Relaxed point defects in Ba3Sc2Zn2As2O5 (I4/mmm)

Each is one defect in a periodic cell, named by the atoms that it adds and removes. Nearby atoms may have rearranged, and its site needn't be the most stable one. Unless it was free, the lattice is the bulk crystal's, which may come from another functional.

Zn in place of one O atom (As18Ba27O44Sc18Zn19, charge +2), relaxed in r2SCAN:
126
Lattice="12.5574 0 0 0 12.5574 0 6.2787 6.2787 14.2506" pbc="T T T"
Ba 6.304 6.266 0.016
Ba 6.305 10.478 0.015
Sc 12.657 4.437 1.928
Sc 12.657 12.306 1.925
Sc 8.406 4.119 1.968
Sc 4.202 4.189 1.967
Sc 4.211 8.373 1.97
Sc 8.419 8.372 1.975
Sc 12.563 8.373 1.954
Sc 4.201 12.557 1.966
Sc 8.405 12.627 1.969
O 4.185 2.094 2.246
Zn 11.671 2.092 2.204
O 6.313 4.176 2.2
O 8.467 6.223 2.224
O 4.211 6.276 2.245
O 2.115 8.373 2.221
O 4.211 10.47 2.244
O 8.467 10.522 2.222
O 6.311 12.569 2.2
O 10.604 3.907 2.3
O 2.088 4.174 2.267
O 12.543 6.345 2.321
O 6.328 8.372 2.25
O 10.478 8.373 2.267
O 12.544 10.4 2.325
O 2.086 12.571 2.264
O 10.603 12.836 2.296
O 8.363 2.094 2.408
Ba 6.31 6.271 3.944
Ba 6.31 10.476 3.942
Ba 2.127 2.094 4.002
Ba 6.246 2.094 3.978
Ba 2.141 6.313 3.995
Ba 10.456 6.276 4.003
Ba 2.141 10.434 3.995
Ba 10.456 10.47 4.003
Ba 10.174 2.094 4.508
As 12.542 4.188 5.646
As 4.175 12.556 5.649
As 12.543 12.562 5.644
As 4.174 4.192 5.653
As 4.215 8.376 5.657
As 8.381 8.372 5.657
As 12.562 8.374 5.651
As 8.302 12.509 5.749
As 8.302 4.234 5.752
Zn 14.641 4.184 7.125
Zn 4.189 6.286 7.131
Zn 12.558 6.288 7.131
Zn 6.287 8.372 7.133
Zn 10.473 8.37 7.129
Zn 14.654 8.369 7.128
Zn 4.187 10.467 7.13
Zn 12.555 10.463 7.125
Zn 14.64 12.55 7.123
Zn 4.176 14.651 7.122
Zn 12.582 14.658 7.133
Zn 6.216 4.201 7.181
Zn 10.461 4.248 7.188
Zn 8.351 6.32 7.183
Zn 8.352 10.426 7.178
Zn 6.212 12.546 7.18
Zn 10.469 12.499 7.188
Zn 8.284 14.644 7.243
As 6.268 6.289 8.644
As 10.468 6.3 8.636
As 14.645 6.273 8.603
As 10.468 10.44 8.632
As 6.268 10.456 8.64
As 14.642 10.464 8.601
As 10.464 14.649 8.584
As 14.65 14.648 8.607
As 6.234 14.652 8.655
Ba 16.746 8.373 10.2
Ba 8.368 8.372 10.287
Ba 12.557 8.371 10.272
Ba 8.381 12.561 10.264
Ba 12.557 12.555 10.271
Ba 16.728 12.554 10.267
Ba 8.381 16.738 10.264
Ba 12.558 16.744 10.273
Ba 16.727 16.746 10.269
O 6.277 16.732 11.949
O 8.378 6.272 11.983
O 12.559 6.281 12
O 16.74 6.284 11.986
O 6.27 8.372 12.043
O 10.461 8.371 12.016
O 14.663 8.372 11.954
O 8.378 10.471 11.985
O 12.559 10.463 11.999
O 16.74 10.461 11.987
O 6.277 12.568 11.951
O 10.467 12.559 12.001
O 14.651 12.554 12.024
O 12.569 14.65 11.961
O 16.733 14.649 12.019
O 8.389 14.65 12.023
O 10.467 16.74 12.001
O 14.65 16.746 12.028
Sc 6.297 6.25 12.231
Sc 10.474 6.275 12.25
Sc 14.626 6.267 12.238
Sc 6.297 10.494 12.233
Sc 10.474 10.467 12.25
Sc 14.626 10.476 12.236
Sc 10.504 14.65 12.244
Sc 6.282 14.65 12.231
Sc 14.635 14.65 12.254
Ba 16.652 8.371 13.85
Ba 8.448 12.609 14.144
Ba 16.712 12.588 14.145
Ba 8.449 16.691 14.143
Ba 16.712 16.713 14.144
O 10.454 6.277 14.239
O 14.693 6.351 14.236
Ba 8.408 8.371 14.167
Ba 12.532 8.372 14.232
O 14.694 10.394 14.235
O 10.453 10.466 14.239
O 6.312 10.577 14.225
O 14.659 14.649 14.245
O 6.271 14.651 14.223
O 10.515 14.651 14.236
O 6.312 18.719 14.222

Zn in place of one As atom (As17Ba27O45Sc18Zn19, charge +1), loosely relaxed in r2SCAN:
126
Lattice="12.5574 0 0 0 12.5574 0 6.2787 6.2787 14.2506" pbc="T T T"
O 4.165 0.024 0.007
Ba 2.1 2.099 0
Ba 6.29 2.088 0.007
O 0.024 4.162 0.007
O 4.179 4.176 0.006
Ba 2.09 6.289 0.002
Ba 10.469 6.267 0.006
O 8.381 8.38 0.008
O 12.534 8.392 0.008
Ba 6.268 10.468 0.004
Ba 10.459 10.458 -0.001
O 8.395 12.535 0.007
Sc 4.184 4.183 1.989
Sc 8.367 4.191 1.964
Sc 12.562 4.181 1.99
Sc 4.193 8.367 1.965
Sc 8.376 8.375 1.991
Sc 12.556 8.377 1.991
Sc 4.182 12.562 1.99
Sc 8.378 12.555 1.99
Sc 12.558 12.559 1.957
O 8.372 2.096 2.224
O 6.279 4.187 2.237
O 10.464 4.189 2.225
O 4.187 6.278 2.237
O 8.376 6.281 2.236
O 12.561 6.279 2.232
O 2.096 8.368 2.223
O 6.282 8.374 2.235
O 4.191 10.464 2.226
O 6.28 12.557 2.234
O 4.176 2.091 2.275
O 12.558 2.079 2.309
O 2.092 4.174 2.275
O 10.468 8.386 2.276
O 8.389 10.467 2.276
O 12.562 10.48 2.302
O 2.079 12.553 2.306
O 10.48 12.559 2.305
Ba 10.437 2.119 3.948
Ba 2.088 2.087 3.987
Ba 6.279 2.101 3.95
Ba 2.099 6.281 3.954
Ba 6.283 6.284 3.953
Ba 10.461 6.281 3.952
Ba 2.125 10.426 3.95
Ba 6.283 10.456 3.952
Ba 10.478 10.477 3.991
As 4.187 4.188 5.619
As 8.357 4.2 5.64
As 12.525 4.212 5.622
As 12.594 8.345 5.61
As 4.203 8.355 5.637
As 8.369 8.369 5.626
As 4.216 12.528 5.62
As 8.344 12.595 5.611
Zn 12.555 12.554 6.103
Zn 14.626 4.146 7.064
Zn 6.263 4.188 7.123
Zn 10.408 4.271 7.142
Zn 4.189 6.263 7.122
Zn 8.358 6.293 7.129
Zn 12.553 6.283 7.121
Zn 14.704 8.282 7.131
Zn 6.293 8.357 7.128
Zn 10.494 8.406 7.061
Zn 12.838 10.321 7.104
Zn 4.273 10.407 7.137
Zn 8.406 10.493 7.063
Zn 14.789 12.269 7.109
Zn 6.282 12.553 7.124
Zn 10.325 12.841 7.107
Zn 4.146 14.627 7.063
Zn 8.283 14.702 7.136
Zn 12.268 14.784 7.11
As 10.634 10.631 8.365
As 14.479 14.477 8.368
As 14.645 6.198 8.596
As 6.273 6.273 8.61
As 10.463 6.36 8.599
As 6.357 10.462 8.6
As 6.195 14.645 8.597
As 14.782 10.325 8.699
As 10.326 14.783 8.702
Ba 16.781 8.332 10.306
Ba 8.394 8.394 10.274
Ba 12.567 8.367 10.292
Ba 16.748 12.546 10.295
Ba 8.363 12.562 10.297
Ba 12.559 12.553 10.273
Ba 16.719 16.718 10.278
Ba 8.325 16.788 10.31
Ba 12.549 16.751 10.294
O 8.369 6.301 12.003
O 12.556 6.279 12.012
O 16.743 6.26 12
O 6.296 8.37 11.998
O 10.468 8.385 11.974
O 14.656 8.357 12.012
O 8.384 10.466 11.975
O 12.558 10.464 11.983
O 16.756 10.456 12.013
O 6.276 12.556 12.013
O 10.463 12.559 11.982
O 14.648 12.555 11.984
O 16.728 14.645 11.976
O 8.356 14.658 12.012
O 12.554 14.65 11.983
O 6.256 16.745 12.005
O 14.645 16.729 11.977
O 10.455 16.757 12.013
Sc 6.277 6.28 12.27
Sc 10.462 6.289 12.276
Sc 14.651 6.268 12.275
Sc 6.289 10.462 12.275
Sc 10.473 10.473 12.284
Sc 14.655 10.458 12.254
Sc 14.641 14.641 12.286
Sc 6.267 14.651 12.277
Sc 10.457 14.656 12.255
O 6.277 6.283 14.248
Ba 16.73 8.386 14.239
O 14.646 10.468 14.236
Ba 12.556 12.558 14.249
O 10.468 14.646 14.237
Ba 8.386 16.73 14.238

Zn in place of one As atom (As17Ba27O45Sc18Zn19, charge +3), loosely relaxed in r2SCAN:
126
Lattice="12.5574 0 0 0 12.5574 0 6.2787 6.2787 14.2506" pbc="T T T"
O 4.152 0 -0.001
Ba 6.278 2.086 0.003
O 0.002 4.153 -0.001
Ba 2.086 6.278 0.002
Ba 10.471 6.278 0.001
O 0 8.404 0
Ba 6.278 10.472 0.002
O 8.403 12.556 0
Sc 12.558 12.557 1.942
Sc 4.188 4.188 1.963
Sc 8.37 4.188 1.964
Sc 12.559 4.178 1.975
Sc 4.189 8.369 1.962
Sc 8.37 8.37 1.965
Sc 12.558 8.379 1.975
Sc 4.179 12.558 1.974
Sc 8.379 12.557 1.976
O 8.382 2.093 2.248
O 6.279 4.186 2.227
O 10.466 4.18 2.249
O 4.187 6.279 2.228
O 8.376 6.279 2.227
O 12.558 6.279 2.239
O 2.093 8.379 2.249
O 6.279 8.373 2.227
O 6.279 12.558 2.239
O 4.182 2.092 2.252
O 12.556 2.078 2.314
O 2.093 4.18 2.252
O 10.466 8.378 2.251
O 4.181 10.466 2.25
O 8.381 10.466 2.251
O 12.557 10.48 2.313
O 2.078 12.556 2.315
O 10.48 12.558 2.313
Ba 2.108 2.11 3.933
Ba 6.284 2.114 3.923
Ba 10.447 2.11 3.936
Ba 2.112 6.281 3.923
Ba 6.282 6.281 3.932
Ba 10.445 6.28 3.926
Ba 2.108 10.447 3.935
Ba 6.282 10.444 3.923
Ba 10.448 10.449 3.936
As 4.201 4.2 5.611
As 8.358 4.201 5.61
As 12.561 4.202 5.608
As 4.201 8.358 5.61
As 8.358 8.356 5.606
As 12.556 8.356 5.608
As 4.2 12.56 5.609
As 8.355 12.557 5.606
Zn 12.562 12.565 6.247
Zn 6.281 4.223 7.115
Zn 10.413 4.249 7.065
Zn 14.704 4.243 7.069
Zn 4.224 6.281 7.114
Zn 8.344 6.282 7.111
Zn 6.282 8.343 7.11
Zn 10.415 8.311 7.061
Zn 14.705 8.299 7.06
Zn 4.249 10.413 7.066
Zn 8.312 10.415 7.06
Zn 4.242 14.704 7.07
Zn 8.3 14.705 7.059
Zn 12.564 6.28 7.186
Zn 12.566 10.17 7.235
Zn 14.947 12.546 7.24
Zn 6.28 12.563 7.186
Zn 10.169 12.565 7.235
Zn 12.545 14.952 7.24
As 10.485 10.484 8.533
As 14.64 10.468 8.537
As 10.469 14.639 8.536
As 14.625 14.627 8.532
As 6.282 6.282 8.608
As 10.46 6.28 8.592
As 14.662 6.275 8.596
As 6.281 10.457 8.592
As 6.276 14.66 8.594
Ba 12.555 8.343 10.33
Ba 8.366 8.365 10.29
Ba 16.75 8.363 10.294
Ba 8.345 12.556 10.33
Ba 12.555 12.556 10.31
Ba 16.769 12.556 10.333
Ba 8.363 16.749 10.291
Ba 16.747 16.746 10.295
Ba 12.556 16.768 10.331
O 8.369 6.278 11.978
O 12.556 6.277 12.018
O 16.744 6.278 11.98
O 6.278 8.369 11.978
O 10.457 8.371 11.979
O 14.652 8.37 11.979
O 8.371 10.458 11.978
O 12.556 10.46 11.972
O 16.742 10.458 11.981
O 6.278 12.556 12.019
O 10.459 12.556 11.972
O 14.65 12.556 11.972
O 8.37 14.654 11.98
O 12.557 14.652 11.972
O 16.742 14.654 11.982
O 6.278 16.743 11.98
O 10.457 16.742 11.98
O 14.653 16.742 11.982
Sc 6.278 6.278 12.255
Sc 10.456 6.277 12.272
Sc 14.657 6.278 12.274
Sc 6.278 10.456 12.273
Sc 10.466 10.466 12.268
Sc 14.647 10.466 12.268
Sc 10.466 14.647 12.267
Sc 14.647 14.647 12.27
Sc 6.278 14.657 12.273
O 6.278 6.278 14.234
Ba 8.38 8.379 14.231
Ba 16.733 8.381 14.227
O 10.459 10.459 14.238
O 14.653 10.461 14.238
Ba 12.557 12.557 14.24
O 10.461 14.653 14.237
O 14.654 14.654 14.24
Ba 8.382 16.733 14.228
Ba 16.734 16.733 14.229

Zn in place of one As atom (As17Ba27O45Sc18Zn19, charge -3), relaxed in r2SCAN:
126
Lattice="12.5574 0 0 0 12.5574 0 6.2787 6.2787 14.2506" pbc="T T T"
Ba 2.075 2.076 0.028
Ba 10.483 2.076 0.028
Ba 2.077 10.482 0.029
Ba 10.482 10.484 0.027
O 12.557 12.56 0.02
Sc 4.19 4.189 1.979
Sc 8.37 4.189 1.977
Sc 12.559 4.199 1.976
Sc 4.19 8.37 1.977
Sc 8.371 8.37 1.978
Sc 12.558 8.359 1.974
Sc 4.199 12.559 1.976
Sc 8.36 12.559 1.975
Sc 12.559 12.557 2.079
O 4.205 2.099 2.231
O 8.358 2.098 2.226
O 12.561 2.124 2.163
O 2.099 4.204 2.229
O 10.462 4.203 2.227
O 2.098 8.356 2.223
O 10.462 8.356 2.23
O 12.56 10.436 2.161
O 4.205 10.462 2.224
O 8.358 10.462 2.229
O 2.123 12.559 2.162
O 10.436 12.558 2.163
O 6.281 4.195 2.261
O 4.196 6.28 2.262
O 8.367 6.28 2.26
O 12.56 6.28 2.282
O 6.281 8.365 2.261
O 6.28 12.559 2.283
Ba 2.086 2.087 3.977
Ba 6.281 2.095 3.989
Ba 10.475 2.085 3.977
Ba 2.094 6.281 3.989
Ba 6.281 6.281 3.982
Ba 10.467 6.279 3.99
Ba 2.084 10.475 3.976
Ba 6.28 10.466 3.988
Ba 10.475 10.475 3.977
Zn 12.557 12.558 5.33
As 4.177 4.178 5.673
As 8.383 4.183 5.671
As 12.554 4.192 5.662
As 4.184 8.384 5.67
As 8.384 8.384 5.664
As 12.556 8.358 5.663
As 4.193 12.554 5.661
As 8.36 12.557 5.663
Zn 12.555 10.675 6.939
Zn 14.431 12.548 6.942
Zn 10.676 12.554 6.94
Zn 12.548 14.431 6.942
Zn 6.281 4.172 7.12
Zn 4.172 6.282 7.12
Zn 8.386 6.288 7.128
Zn 12.556 6.273 7.075
Zn 6.288 8.386 7.128
Zn 6.273 12.555 7.075
Zn 10.504 4.129 7.183
Zn 14.605 4.129 7.174
Zn 10.505 8.427 7.178
Zn 14.61 8.424 7.174
Zn 4.13 10.504 7.183
Zn 8.427 10.505 7.177
Zn 4.13 14.606 7.175
Zn 8.426 14.61 7.174
As 6.277 6.278 8.61
As 10.465 6.279 8.607
As 14.652 6.276 8.605
As 6.279 10.465 8.607
As 6.278 14.653 8.605
As 10.434 10.435 8.69
As 14.671 10.435 8.687
As 10.436 14.671 8.689
As 14.675 14.674 8.683
Ba 12.556 12.556 10.214
Ba 8.364 8.364 10.287
Ba 12.555 8.378 10.254
Ba 16.751 8.363 10.288
Ba 8.379 12.555 10.255
Ba 16.734 12.557 10.254
Ba 12.557 16.734 10.254
Ba 16.749 16.748 10.289
Ba 8.362 16.75 10.288
O 8.374 6.278 12.027
O 12.557 6.278 11.974
O 16.74 6.277 12.025
O 6.278 8.373 12.025
O 10.463 8.367 12.012
O 14.647 8.367 12.015
O 8.367 10.465 12.014
O 12.556 10.464 12.003
O 16.746 10.465 12.016
O 6.277 12.557 11.974
O 10.462 12.556 12.002
O 14.648 12.557 12.002
O 8.367 14.648 12.018
O 12.557 14.65 12.001
O 16.745 14.648 12.013
O 6.277 16.739 12.028
O 10.464 16.746 12.018
O 14.647 16.745 12.015
Sc 10.461 10.461 12.249
Sc 14.653 10.461 12.247
Sc 10.461 14.652 12.247
Sc 14.652 14.652 12.249
Sc 6.279 6.277 12.304
Sc 10.473 6.278 12.264
Sc 14.641 6.278 12.263
Sc 6.277 10.473 12.264
Sc 6.277 14.641 12.264
O 10.516 6.283 14.244
O 14.601 6.278 14.243
Ba 12.559 8.38 14.236
O 6.28 10.514 14.244
O 10.478 10.478 14.245
O 14.637 10.478 14.243
Ba 8.38 12.558 14.237
Ba 12.558 12.558 14.206
Ba 16.736 12.556 14.236
O 6.275 14.599 14.243
O 10.482 14.634 14.243
O 14.637 14.638 14.245
Ba 12.557 16.735 14.237

Zn in place of one As atom (As17Ba27O45Sc18Zn19, charge +2, atomic moments summing to 0.5 μB), loosely relaxed in r2SCAN:
126
Lattice="12.5574 0 0 0 12.5574 0 6.2787 6.2787 14.2506" pbc="T T T"
O 8.4 0.01 0.002
Ba 6.274 2.088 0.003
O 12.547 4.157 0.001
Ba 2.088 6.275 0.002
Ba 10.469 6.283 0.002
O 0.011 8.4 0.002
Ba 6.283 10.47 0.002
O 4.157 12.546 0.001
Sc 12.558 12.558 1.944
Sc 4.19 4.19 1.959
Sc 8.373 4.186 1.974
Sc 12.558 4.18 1.98
Sc 4.187 8.373 1.974
Sc 8.369 8.369 1.959
Sc 12.559 8.379 1.981
Sc 4.18 12.558 1.98
Sc 8.379 12.559 1.981
O 4.187 2.095 2.234
O 2.096 4.186 2.234
O 6.281 4.186 2.228
O 4.187 6.281 2.228
O 8.376 6.279 2.228
O 12.56 6.279 2.23
O 6.279 8.374 2.228
O 10.465 8.373 2.235
O 8.375 10.464 2.235
O 6.28 12.558 2.23
O 8.387 2.092 2.259
O 12.559 2.078 2.307
O 10.468 4.174 2.26
O 2.092 8.386 2.26
O 4.174 10.468 2.26
O 12.559 10.481 2.306
O 2.079 12.558 2.307
O 10.481 12.558 2.306
Ba 2.115 2.116 3.936
Ba 6.285 2.104 3.928
Ba 2.104 6.285 3.928
Ba 6.28 6.281 3.933
Ba 10.457 6.276 3.93
Ba 10.445 10.445 3.937
Ba 6.276 10.456 3.929
Ba 10.465 2.096 3.961
Ba 2.096 10.463 3.961
As 4.201 4.201 5.625
As 8.364 4.188 5.619
As 12.585 4.214 5.616
As 4.187 8.363 5.618
As 8.363 8.362 5.627
As 12.529 8.356 5.614
As 8.356 12.529 5.614
As 4.213 12.586 5.616
Zn 12.561 12.562 6.155
Zn 6.291 4.206 7.126
Zn 10.453 4.19 7.064
Zn 14.712 4.266 7.113
Zn 4.207 6.291 7.126
Zn 8.355 6.269 7.115
Zn 10.406 8.284 7.116
Zn 6.269 8.354 7.114
Zn 14.652 8.366 7.064
Zn 8.285 10.406 7.115
Zn 4.189 10.453 7.064
Zn 4.266 14.712 7.114
Zn 8.367 14.652 7.064
Zn 12.559 6.286 7.15
Zn 12.386 10.262 7.17
Zn 10.261 12.385 7.17
Zn 6.287 12.559 7.15
Zn 14.867 12.713 7.173
Zn 12.713 14.868 7.173
As 14.545 10.563 8.443
As 10.563 14.546 8.443
As 10.464 6.229 8.598
As 6.282 6.282 8.609
As 14.651 6.321 8.598
As 10.386 10.386 8.643
As 6.229 10.462 8.599
As 6.322 14.651 8.599
As 14.718 14.719 8.637
Ba 8.342 8.342 10.304
Ba 12.554 8.359 10.309
Ba 16.728 8.385 10.283
Ba 8.36 12.554 10.309
Ba 12.556 12.556 10.287
Ba 16.753 12.558 10.31
Ba 8.385 16.727 10.282
Ba 12.558 16.752 10.309
Ba 16.769 16.769 10.305
O 8.369 6.264 11.988
O 12.557 6.277 12.014
O 16.743 6.291 11.989
O 6.263 8.369 11.989
O 10.457 8.363 11.995
O 14.647 8.378 11.977
O 8.363 10.458 11.995
O 12.555 10.463 11.977
O 16.734 10.465 11.978
O 6.277 12.556 12.014
O 10.462 12.555 11.977
O 14.649 12.558 11.978
O 8.378 14.648 11.978
O 12.558 14.65 11.977
O 16.75 14.655 11.996
O 6.29 16.743 11.989
O 10.464 16.734 11.978
O 14.654 16.75 11.996
Sc 6.277 6.278 12.256
Sc 10.458 6.272 12.272
Sc 14.655 6.283 12.273
Sc 6.273 10.458 12.272
Sc 10.461 10.461 12.257
Sc 14.643 10.47 12.275
Sc 10.47 14.643 12.275
Sc 6.283 14.654 12.273
Sc 14.652 14.652 12.258
O 6.278 6.278 14.235
Ba 8.383 8.382 14.231
Ba 16.734 8.38 14.234
O 10.463 10.463 14.233
O 14.656 10.459 14.246
Ba 12.558 12.557 14.245
O 10.46 14.655 14.246
O 14.651 14.651 14.233
Ba 8.381 16.734 14.234
Ba 16.732 16.732 14.231

Zn in place of one As atom (As17Ba27O45Sc18Zn19, charge -2, atomic moments summing to 0.5 μB), loosely relaxed in r2SCAN:
126
Lattice="12.5574 0 0 0 12.5574 0 6.2787 6.2787 14.2506" pbc="T T T"
Ba 2.077 2.077 0.027
Ba 10.482 2.077 0.026
O 8.363 4.195 -0.001
Ba 2.079 10.48 0.026
Ba 10.481 10.482 0.026
O 12.556 12.559 0.019
Sc 4.19 4.189 1.974
Sc 8.372 4.188 1.983
Sc 12.558 4.198 1.974
Sc 4.189 8.371 1.983
Sc 8.37 8.37 1.974
Sc 12.56 8.359 1.973
Sc 4.2 12.558 1.974
Sc 8.361 12.56 1.973
Sc 12.56 12.556 2.07
O 4.204 2.098 2.222
O 8.364 2.097 2.24
O 12.559 2.12 2.167
O 2.098 4.202 2.22
O 10.464 4.197 2.241
O 2.098 8.361 2.237
O 10.463 8.357 2.221
O 12.563 10.437 2.164
O 4.2 10.463 2.238
O 8.359 10.463 2.219
O 2.122 12.556 2.163
O 10.439 12.56 2.167
O 6.281 4.191 2.256
O 4.194 6.28 2.257
O 8.37 6.279 2.255
O 12.559 6.279 2.277
O 6.281 8.368 2.257
O 6.281 12.558 2.277
Ba 2.09 2.088 3.948
Ba 10.471 10.469 3.948
Ba 6.276 2.092 3.976
Ba 10.48 2.081 3.963
Ba 2.091 6.273 3.974
Ba 6.281 6.28 3.97
Ba 10.47 6.285 3.976
Ba 2.081 10.479 3.963
Ba 6.288 10.469 3.975
Zn 12.556 12.552 5.363
As 4.174 4.172 5.681
As 8.38 4.186 5.655
As 12.572 4.179 5.657
As 4.187 8.377 5.652
As 8.384 8.384 5.67
As 12.541 8.37 5.655
As 8.378 12.541 5.661
As 4.183 12.572 5.656
Zn 12.465 10.631 7.005
Zn 10.64 12.481 7.014
Zn 14.478 12.649 7.01
Zn 12.643 14.474 7.01
Zn 10.499 4.135 7.139
Zn 6.285 4.177 7.122
Zn 4.177 6.284 7.122
Zn 8.38 6.283 7.128
Zn 12.549 6.274 7.098
Zn 6.282 8.38 7.129
Zn 14.611 8.42 7.128
Zn 4.136 10.498 7.135
Zn 6.277 12.551 7.098
Zn 8.422 14.613 7.135
Zn 14.62 4.158 7.188
Zn 10.488 8.391 7.185
Zn 8.392 10.488 7.186
Zn 4.157 14.621 7.189
As 6.277 6.278 8.61
As 10.46 6.251 8.612
As 14.651 6.307 8.603
As 6.247 10.462 8.61
As 14.619 10.495 8.587
As 10.49 14.63 8.604
As 6.304 14.651 8.604
As 10.409 10.411 8.708
As 14.699 14.702 8.716
Ba 12.556 12.557 10.247
Ba 8.356 8.357 10.303
Ba 12.553 8.38 10.262
Ba 16.736 8.378 10.288
Ba 8.378 12.553 10.264
Ba 16.734 12.56 10.264
Ba 8.375 16.736 10.289
Ba 12.56 16.735 10.265
Ba 16.756 16.756 10.304
O 8.373 6.271 12.025
O 12.557 6.279 11.975
O 16.74 6.286 12.022
O 6.269 8.373 12.022
O 10.464 8.364 12.018
O 14.644 8.374 11.997
O 8.363 10.465 12.021
O 12.557 10.465 12.003
O 16.739 10.468 11.999
O 6.276 12.556 11.975
O 10.463 12.556 12.003
O 14.647 12.556 12.003
O 8.373 14.645 12.003
O 12.556 14.649 12.003
O 16.749 14.648 12.02
O 6.283 16.74 12.026
O 10.467 16.74 12.003
O 14.647 16.75 12.022
Sc 10.458 10.458 12.247
Sc 14.655 14.655 12.248
Sc 6.278 6.278 12.302
Sc 10.472 6.275 12.264
Sc 14.642 6.282 12.263
Sc 6.274 10.472 12.263
Sc 14.65 10.463 12.263
Sc 6.281 14.641 12.263
Sc 10.463 14.65 12.261
O 14.604 6.289 14.242
Ba 12.555 8.379 14.241
O 10.478 10.478 14.241
O 18.826 10.511 14.242
Ba 8.38 12.555 14.24
Ba 12.558 12.558 14.22
Ba 16.736 12.56 14.24
O 6.284 14.6 14.242
O 10.478 14.637 14.249
O 14.638 14.638 14.241
Ba 12.56 16.736 14.24
O 10.515 18.831 14.242

Sc in place of one O atom (As18Ba27O44Sc19Zn18, charge +3), relaxed in r2SCAN:
126
Lattice="12.5574 0 0 0 12.5574 0 6.2787 6.2787 14.2506" pbc="T T T"
Sc 8.324 4.256 1.939
Sc 12.655 4.332 1.92
Sc 12.655 12.414 1.918
Sc 8.323 12.49 1.939
Sc 4.198 4.171 1.954
Sc 4.204 8.373 1.967
Sc 8.4 8.373 1.956
Sc 12.571 8.373 1.951
Sc 4.198 12.576 1.954
Sc 10.491 2.094 2.124
O 2.087 4.131 2.234
O 6.318 4.144 2.219
O 10.526 4.082 2.202
O 4.204 6.265 2.234
O 8.42 6.258 2.223
O 2.109 8.373 2.232
O 6.309 8.373 2.241
O 4.205 10.482 2.233
O 8.42 10.488 2.222
O 2.087 12.615 2.234
O 6.317 12.602 2.219
O 10.525 12.664 2.2
O 4.209 2.095 2.254
O 12.561 6.295 2.253
O 10.481 8.372 2.263
O 12.561 10.452 2.254
O 8.562 2.094 2.451
Ba 2.11 2.096 4.012
Ba 6.281 2.095 3.998
Ba 2.133 6.295 3.975
Ba 6.28 6.288 3.964
Ba 10.481 6.276 3.986
Ba 2.133 10.452 3.975
Ba 6.28 10.459 3.963
Ba 10.481 10.465 3.985
Ba 10.443 14.656 4.932
As 8.389 8.371 5.647
As 4.192 4.19 5.654
As 8.332 4.244 5.734
As 12.601 4.229 5.726
As 4.202 8.377 5.662
As 12.567 8.369 5.653
As 8.332 12.497 5.731
As 12.602 12.51 5.728
As 4.193 12.563 5.65
Zn 4.192 6.28 7.124
Zn 6.294 8.372 7.126
Zn 10.474 8.367 7.123
Zn 14.655 8.369 7.123
Zn 4.194 10.476 7.123
Zn 4.189 14.655 7.123
Zn 6.237 4.205 7.175
Zn 14.688 4.203 7.172
Zn 10.466 4.326 7.236
Zn 8.364 6.325 7.172
Zn 12.578 6.313 7.173
Zn 8.369 10.415 7.169
Zn 12.578 10.422 7.172
Zn 10.467 12.418 7.237
Zn 6.239 12.542 7.17
Zn 14.693 12.541 7.169
Zn 8.245 14.646 7.234
Zn 12.702 14.646 7.227
As 10.475 14.649 8.532
As 6.287 6.283 8.63
As 14.663 6.28 8.625
As 6.286 10.463 8.623
As 14.664 10.461 8.623
As 10.474 6.326 8.664
As 10.475 10.412 8.661
As 14.708 14.65 8.658
As 6.239 14.652 8.655
Ba 16.754 8.373 10.073
Ba 8.38 8.372 10.257
Ba 12.575 8.371 10.259
Ba 8.394 12.569 10.253
Ba 12.566 12.564 10.259
Ba 16.754 12.551 10.261
Ba 8.394 16.731 10.253
Ba 12.565 16.734 10.261
Ba 16.752 16.749 10.262
O 16.757 6.287 11.936
O 6.283 8.371 11.929
O 14.675 8.371 11.92
O 16.758 10.456 11.934
O 8.394 6.272 11.97
O 12.568 6.276 11.983
O 10.481 8.371 12.016
O 8.394 10.471 11.97
O 12.568 10.468 11.981
O 6.296 12.561 11.977
O 10.48 12.562 11.991
O 14.661 12.556 11.999
O 8.393 14.65 11.999
O 12.572 14.65 11.984
O 16.755 14.65 12.01
O 6.296 16.738 11.976
O 10.48 16.737 11.992
O 14.66 16.743 12.001
Sc 6.335 6.241 12.195
Sc 14.625 6.249 12.206
Sc 10.48 6.274 12.232
Sc 6.335 10.502 12.196
Sc 10.48 10.469 12.232
Sc 14.625 10.494 12.205
Sc 10.488 14.65 12.238
Sc 14.66 14.65 12.241
Sc 6.295 14.65 12.235
Ba 16.76 8.371 13.519
O 6.305 6.288 14.203
O 10.475 6.279 14.226
O 14.674 6.338 14.217
Ba 8.419 8.373 14.151
Ba 12.53 8.372 14.155
O 14.676 10.407 14.216
O 6.305 10.453 14.205
O 10.476 10.465 14.226
Ba 8.436 12.598 14.172
Ba 12.544 12.583 14.199
Ba 16.748 12.579 14.155
O 14.668 14.65 14.232
O 6.288 14.651 14.225
O 10.492 14.65 14.231
Ba 8.437 16.704 14.171
Ba 12.543 16.72 14.198
Ba 16.748 16.724 14.155
